Relaxed structures from a DFT study of these cases:
- tricarbonyl(trimethylenemethane)ruthenium adsorbed on a full inhibitor layer of 3-hexyne (bound by hexyne → C6H9* + ½ H2; 3.4 per nm²) on bare Co(0001)
- the reaction Ru(tmm)(CO)3 → C7H5O3Ru* + H* (by C-H scission; Ru(tmm)(CO)3 = tricarbonyl(trimethylenemethane)ruthenium) at a full inhibitor layer of 3-hexyne (bound by hexyne → C6H9* + ½ H2; 3.4 per nm²) on bare Co(0001)
- the reaction Ru(tmm)(CO)3 → Ru(tmm)(CO)2* + CO* (Ru(tmm)(CO)3 = tricarbonyl(trimethylenemethane)ruthenium) at a full inhibitor layer of 3-hexyne (bound by hexyne → C6H9* + ½ H2; 3.4 per nm²) on bare Co(0001)
- tricarbonyl(trimethylenemethane)ruthenium adsorbed on a full inhibitor layer of 3-hexyne (bound by hexyne → C6H9* + ½ H2; 3.4 per nm²), less one molecule per cell, on bare Co(0001)
- the reaction Ru(tmm)(CO)3 → C7H5O3Ru* + H* (by C-H scission; Ru(tmm)(CO)3 = tricarbonyl(trimethylenemethane)ruthenium) at a full inhibitor layer of 3-hexyne (bound by hexyne → C6H9* + ½ H2; 3.4 per nm²), less one molecule per cell, on bare Co(0001)

They can include metastable forms and reference structures, such as a clean host or a free molecule. Learned potentials proposed many of the starting structures, and made any amorphous part.

A slab (C24Co112H36, net moment 197.8 μB), relaxed in r2SCAN+rVV10 with the first 56 atoms held:
172
Lattice="13.0347 0 0 -6.5174 11.2884 0 0 0 25" pbc="T T F"
Co 3.724 0.537 6
Co 10.242 0.537 6
Co -0.466 1.344 6
Co 6.052 1.344 6
Co 1.862 2.15 6
Co 8.38 2.15 6
Co 4.19 2.957 6
Co 10.707 2.957 6
Co 0 3.763 6
Co 6.517 3.763 6
Co 2.328 4.569 6
Co 8.845 4.569 6
Co -1.862 5.375 6
Co 4.655 5.375 6
Co 0.465 6.182 6
Co 6.983 6.182 6
Co -3.724 6.988 6
Co 2.793 6.988 6
Co -1.397 7.794 6
Co 5.121 7.794 6
Co 0.931 8.601 6
Co 7.448 8.601 6
Co -3.259 9.407 6
Co 3.259 9.407 6
Co -0.931 10.213 6
Co 5.586 10.213 6
Co -5.121 11.02 6
Co 1.397 11.02 6
Co 5.121 0.269 8.001
Co 11.638 0.269 8.001
Co 0.931 1.075 8.001
Co 7.448 1.075 8.001
Co 3.259 1.881 8.001
Co 9.776 1.881 8.001
Co -0.931 2.688 8.001
Co 5.586 2.688 8.001
Co 1.397 3.494 8.001
Co 7.914 3.494 8.001
Co 3.724 4.3 8.001
Co 10.242 4.3 8.001
Co -0.465 5.107 8.001
Co 6.052 5.107 8.001
Co 1.862 5.913 8.001
Co 8.38 5.913 8.001
Co -2.328 6.719 8.001
Co 4.19 6.719 8.001
Co 0 7.526 8.001
Co 6.517 7.526 8.001
Co -4.19 8.332 8.001
Co 2.328 8.332 8.001
Co -1.862 9.138 8.001
Co 4.655 9.138 8.001
Co 0.466 9.945 8.001
Co 6.983 9.945 8.001
Co -3.724 10.751 8.001
Co 2.793 10.751 8.001
Co 3.728 0.552 10.049
Co -0.45 1.343 10.048
Co 6.058 1.354 10.037
Co -1.842 5.378 10.045
Co -3.726 6.987 10.026
Co -1.388 7.811 10.021
Co -3.262 9.417 10.032
Co -0.928 10.225 10.036
Co -5.118 11.03 10.049
Co 1.413 11.026 10.043
Co 10.239 0.545 10.095
Co 1.87 2.159 10.073
Co 8.402 2.164 10.077
Co 10.699 2.939 10.056
Co 4.183 2.972 10.078
Co 0.004 3.791 10.057
Co 6.529 3.774 10.074
Co 2.339 4.578 10.086
Co 8.842 4.575 10.063
Co 4.655 5.353 10.076
Co 0.468 6.191 10.088
Co 6.975 6.187 10.105
Co 2.792 7.003 10.065
Co 5.138 7.796 10.077
Co 0.946 8.613 10.069
Co 7.435 8.585 10.057
Co 3.263 9.408 10.099
Co 5.576 10.21 10.061
Co 7.451 1.099 11.948
Co -0.929 2.685 11.925
Co 10.274 4.298 11.927
Co 4.201 6.725 11.938
Co -2.335 6.752 11.915
Co -4.173 8.348 11.936
Co -1.874 9.163 11.945
Co 7.014 9.937 11.935
Co 5.139 0.263 11.966
Co 11.718 0.263 12.016
Co 0.953 1.07 12.033
Co 3.32 1.828 12.042
Co 5.605 2.654 11.952
Co 1.342 3.492 12.025
Co 1.88 5.91 12.037
Co 8.466 5.93 12.03
Co -0.062 7.622 12.01
Co 0.451 9.986 11.961
Co -3.712 10.744 11.956
Co 9.773 1.911 12.107
Co 7.902 3.553 12.07
Co 3.721 4.289 12.118
Co -0.506 5.118 12.081
Co 6.014 5.077 12.08
Co 6.513 7.554 12.115
Co 2.28 8.282 12.095
Co 4.63 9.181 12.072
Co 2.719 10.71 12.074
C 10.244 0.504 13.423
C 0.418 6.222 13.427
C 1.928 2.106 13.511
C 2.69 3.255 13.489
C 7.059 6.185 13.475
C 1.291 7.292 13.535
C 4.23 10.504 13.532
C 7.538 4.891 13.553
C -0.489 5.391 14.129
C 9.967 1.683 14.155
C 3.479 4.191 14.193
C 6.688 7.374 14.154
H -1.035 2.373 14.317
H -1.963 6.942 14.423
H 2.969 5.1 14.514
H -4.329 8.069 14.475
H 0.611 0.812 14.622
H 8.986 1.73 14.621
H -0.074 4.487 14.569
H 5.704 7.345 14.62
H 5.103 2.865 14.674
H 7.482 9.313 14.723
H 0.496 9.709 14.657
C 1.529 1.386 14.794
H 8.921 3.843 14.761
H -2.54 5.334 14.835
C 11.082 2.352 14.913
C 7.91 4.232 14.874
C -1.665 5.984 14.867
C 1.579 7.846 14.921
C 7.695 8.249 14.86
H 2.565 8.308 14.941
H 4.504 8.848 14.858
C 4.525 9.937 14.913
H 2.308 0.638 14.982
H 7.28 3.35 15.016
C 4.622 3.765 15.068
H 5.367 4.555 15.135
H 10.843 3.377 15.192
H 5.56 10.196 15.165
H -0.471 8.412 15.349
C 0.522 8.86 15.351
H 1.6 7.008 15.63
H 2.553 10.439 15.669
H 11.318 1.811 15.841
H 0.611 3.053 15.853
H -1.42 6.162 15.923
H 7.701 8.05 15.939
C 1.364 2.281 16.017
H 8.577 5.941 16.029
C 3.585 10.413 16.02
H 4.28 3.548 16.089
C 7.862 5.121 16.111
H 2.298 2.779 16.271
H 6.875 5.557 16.271
H 10.355 0.126 16.364
H 0.729 9.241 16.353
H 1.05 1.687 16.878
H 3.638 9.741 16.879
H 8.121 4.534 16.995
